Relaxed point defects in AgNa3Y4S4Se4 (C2/m)

Each is one defect in a periodic cell, named by the atoms that it adds and removes. Nearby atoms may have rearranged, and its site needn't be the most stable one. Unless it was free, the lattice is the bulk crystal's, which may come from another functional.

Y in place of one Se atom (Ag4Na12S16Se15Y17, charge +4, atomic moments summing to 0.4 μB), loosely relaxed in r2SCAN:
64
Lattice="-4.7742 -8.0954 6.5853 -4.7742 8.0954 6.5853 -9.5008 0 -6.6575" pbc="T T T"
Y -11.703 0.011 -3.485
S -9.763 -4.023 -1.798
S -9.681 -0.002 -1.757
S -9.774 4.01 -1.799
S -2.619 -0.007 -1.715
Ag -7.523 -4.016 -0.274
Na -7.225 -0.004 -0.287
Ag -7.534 3.981 -0.277
Y -10.647 -2.077 -0.178
Y -10.673 2.057 -0.195
S -11.796 -0.004 1.291
S -11.676 -4.05 1.404
S -11.687 4.037 1.398
Se -8.376 -1.984 1.496
Se -8.392 1.971 1.493
Ag -13.789 -0.01 2.609
Na -13.052 -6.139 3.097
Y -9.504 -4.054 3.121
Na -6.002 -2.226 3.101
Na -5.968 2.203 3.113
Y -9.5 4.05 3.115
Na -13.061 6.125 3.108
Na -12.967 -2.586 3.246
Y -9.556 -0.012 3.152
Na -12.969 2.571 3.239
Se -10.669 -6.014 4.831
S -7.325 -4.003 4.847
Se -10.663 -2.028 4.78
Se -3.559 -1.957 4.774
S -3.497 1.91 4.781
Se -10.67 2.019 4.77
S -7.323 3.98 4.839
Se -10.67 5.997 4.835
S -14.568 -0.01 4.864
S -7.228 0.009 4.896
Y -4.875 0.047 6.221
Y -8.256 5.973 6.348
Y -8.262 -5.994 6.354
Y -15.513 -2.041 6.444
Na -11.953 -0.002 6.416
Y -15.514 2.027 6.438
Na -4.774 -4.055 6.485
Y -8.435 -2.06 6.476
Ag -18.65 -0.002 6.515
Y -8.452 2.047 6.474
Na -4.751 4.019 6.457
S -16.469 -0.008 8.041
S -9.382 -0.008 8.041
Se -5.995 -6.089 8.101
S -9.278 -4.078 8.067
Se -13.159 -2.043 8.054
Se -5.98 -1.947 8.101
Se -5.975 1.947 8.091
Se -13.16 2.027 8.061
S -9.277 4.065 8.056
Se -5.997 6.087 8.098
Na -10.778 -2.016 9.728
Na -10.768 2.006 9.726
Y -7.173 4.059 9.725
Y -7.201 -4.11 9.757
Y -14.305 -0.018 9.769
Y -7.373 -0.014 9.852
Se -8.361 -2.09 11.408
Se -8.35 2.068 11.403

Y in place of one Na atom (Ag4Na11S16Se16Y17, charge +2), relaxed in r2SCAN:
64
Lattice="-4.7742 -8.0954 6.5853 -4.7742 8.0954 6.5853 -9.5008 0 -6.6575" pbc="T T T"
Se -10.665 2.005 -4.996
Y -8.318 2.022 -3.35
Y -11.885 -4.045 -3.346
S -9.659 3.954 -1.758
Se -13.031 -1.985 -1.69
S -9.63 0.086 -1.745
Se -13.035 2.001 -1.713
S -9.755 -4.034 -1.646
S -2.604 0.022 -1.642
Y -10.706 -2.026 -0.06
Y -10.706 6.067 -0.061
Na -7.08 -0.035 0.041
Y -10.737 2.022 -0.019
S -11.65 -0.017 1.532
S -11.679 4.066 1.525
S -11.748 -8.004 1.645
Se -8.379 -6.055 1.601
S -11.779 -4.136 1.634
Se -8.381 -2.065 1.577
S -4.548 0.018 1.567
Se -8.361 2.047 1.578
Se -8.389 6.073 1.585
Se -1.234 -1.996 1.65
Na -13.089 -1.933 3.229
Y -9.524 0 3.235
Na -13.093 2.023 3.237
Na -13.094 5.988 3.241
Y -9.473 -4.031 3.256
Na -5.956 -2.024 3.274
Y -2.437 -0.022 3.292
Na -5.959 2.021 3.281
Y -9.515 4.041 3.262
Y -2.416 4.058 3.307
Na -5.956 6.069 3.273
Se -10.75 -6.054 4.883
Se -10.678 -2.053 4.892
Se -17.798 -2.026 4.887
S -14.505 -0.019 4.949
S -7.358 -0.006 4.926
Se -17.824 2.002 4.891
Se -10.682 2.031 4.886
Se -10.676 6.072 4.891
S -7.359 -4.067 4.979
S -7.347 4.049 4.966
Ag -5.187 0.021 6.402
Na -4.819 -4.013 6.513
Na -11.903 0.007 6.539
Y -15.449 2.026 6.488
Y -8.343 -6.074 6.561
Y -8.344 -2.005 6.562
Y -8.343 2.021 6.562
Na -4.779 4.041 6.592
Y -8.342 6.051 6.564
Ag -11.508 4.018 6.734
Ag -11.58 -3.922 6.912
S -9.308 -4.074 8.184
Se -6.01 -2.027 8.239
S -9.336 -0.005 8.165
Se -6.005 2.016 8.243
S -9.326 4.051 8.202
Y -14.271 -0.013 9.829
Na -10.723 2.026 9.846
Y -7.169 0.004 9.871
Ag -9.874 -0.108 12.778

Y in place of one Na atom (Ag4Na11S16Se16Y17, charge +1, atomic moments summing to 0.6 μB), relaxed in r2SCAN:
64
Lattice="-4.7742 -8.0954 6.5853 -4.7742 8.0954 6.5853 -9.5008 0 -6.6575" pbc="T T T"
Se -10.653 1.988 -5.021
Y -11.885 -4.041 -3.352
Y -11.878 4.037 -3.362
Se -13.035 -1.985 -1.693
S -9.639 0.064 -1.749
Se -13.023 2.005 -1.706
S -9.657 3.971 -1.736
S -9.769 -4.043 -1.643
S -2.613 0.004 -1.646
Y -10.702 -2.021 -0.054
Na -14.276 4.041 -0.066
Na -7.103 -0.03 0.021
Y -10.7 2.027 -0.028
S -11.651 -0.009 1.529
S -11.687 4.058 1.525
S -11.765 -8.023 1.622
Se -8.385 -6.053 1.595
S -11.773 -4.111 1.631
Se -8.372 -2.068 1.582
Se -1.232 -2.002 1.649
S -4.559 0.01 1.564
Se -8.349 2.046 1.591
Se -8.375 6.077 1.595
Y -9.537 -8.087 3.236
Y -13.091 -6.071 3.235
Na -13.093 -1.94 3.237
Y -9.526 -0.003 3.224
Na -13.092 2.024 3.238
Y -9.515 4.052 3.245
Na -13.093 5.989 3.238
Y -9.486 -4.044 3.259
Na -5.954 -2.024 3.273
Y -2.426 -0.008 3.28
Na -5.951 2.025 3.279
Na -5.955 6.071 3.274
Se -10.755 -6.042 4.909
Se -17.807 -2.035 4.88
Se -10.674 -2.041 4.893
S -14.501 -0.01 4.943
S -7.361 -0.004 4.928
Se -17.831 2.005 4.882
Se -10.678 2.031 4.887
Se -10.683 6.068 4.893
S -7.353 -4.059 4.977
S -7.351 4.046 4.964
Ag -5.185 0.014 6.396
Na -4.809 -4.017 6.527
Y -15.476 -2.023 6.531
Na -11.913 0.006 6.543
Y -15.479 2.013 6.511
Y -8.341 -6.07 6.568
Y -8.34 -2.02 6.573
Y -8.34 2.025 6.568
Y -8.341 6.059 6.566
Ag -11.504 4.025 6.738
Ag -11.568 -3.907 6.924
S -9.305 -4.055 8.192
Se -5.997 -2.021 8.238
S -9.336 0 8.162
Se -6.003 2.011 8.246
S -9.329 4.048 8.204
Y -7.171 -0.01 9.879
Na -10.736 2.02 9.852
Ag -9.884 -0.126 12.768

Y in place of one Ag atom (Ag3Na12S16Se16Y17, charge +1, atomic moments summing to 0.6 μB), loosely relaxed in r2SCAN:
64
Lattice="-4.7742 -8.0954 6.5853 -4.7742 8.0954 6.5853 -9.5008 0 -6.6575" pbc="T T T"
Na -8.314 2.071 -3.283
Se -13.074 -6.089 -1.69
S -9.727 -4.044 -1.683
Se -13.046 -2.009 -1.715
S -9.72 -0.004 -1.662
Se -13.055 2.003 -1.713
S -9.725 4.047 -1.682
S -2.445 -0.014 -1.551
Y -10.713 2.016 -0.054
Na -14.269 3.994 -0.076
Y -10.678 6.034 -0.071
Y -3.609 -2.06 0.013
Y -10.72 -2.017 -0.047
Na -7.142 0.001 -0.032
S -11.693 -4.061 1.543
S -11.694 4.058 1.544
Se -8.376 -6.089 1.613
Se -8.36 -2.052 1.596
S -11.682 0 1.565
S -4.552 0.006 1.572
Se -8.356 2.049 1.591
Se -1.201 2.001 1.627
Se -8.387 6.084 1.618
Y -9.526 -4.044 3.248
Na -13.087 -2.015 3.231
Y -9.524 0.002 3.25
Na -13.086 2.008 3.226
Na -5.957 -2.013 3.281
Y -2.402 -0.002 3.311
Na -5.959 2.014 3.279
Y -9.523 4.033 3.252
Na -13.088 6.023 3.297
Se -10.659 -6.087 4.895
Se -10.685 -2.052 4.915
Se -17.842 -2.004 4.882
S -14.499 -0.008 4.934
S -7.367 -0.006 4.941
Se -10.686 2.05 4.916
Se -10.664 6.088 4.894
S -7.358 -4.058 4.962
S -7.358 4.06 4.963
Ag -11.915 -4.047 6.546
Na -11.907 -0.005 6.538
Y -15.432 2.057 6.505
Ag -11.909 4.047 6.549
Y -8.365 -6.037 6.583
Na -4.781 -3.999 6.579
Y -8.329 -2.019 6.571
Ag -4.778 0 6.582
Y -8.325 2.014 6.559
Y -4.775 8.093 6.585
S -16.609 0.009 8.054
S -9.324 -4.052 8.189
Se -5.987 -2.007 8.222
S -9.331 0.002 8.169
Se -5.999 2.008 8.224
S -9.324 4.04 8.19
Se -5.969 6.085 8.2
Na -10.73 -2.079 9.789
Y -14.298 0.003 9.835
Y -7.144 -0.001 9.845
Na -10.733 2.068 9.799
Y -7.16 -4.049 9.872
Y -7.161 4.046 9.872
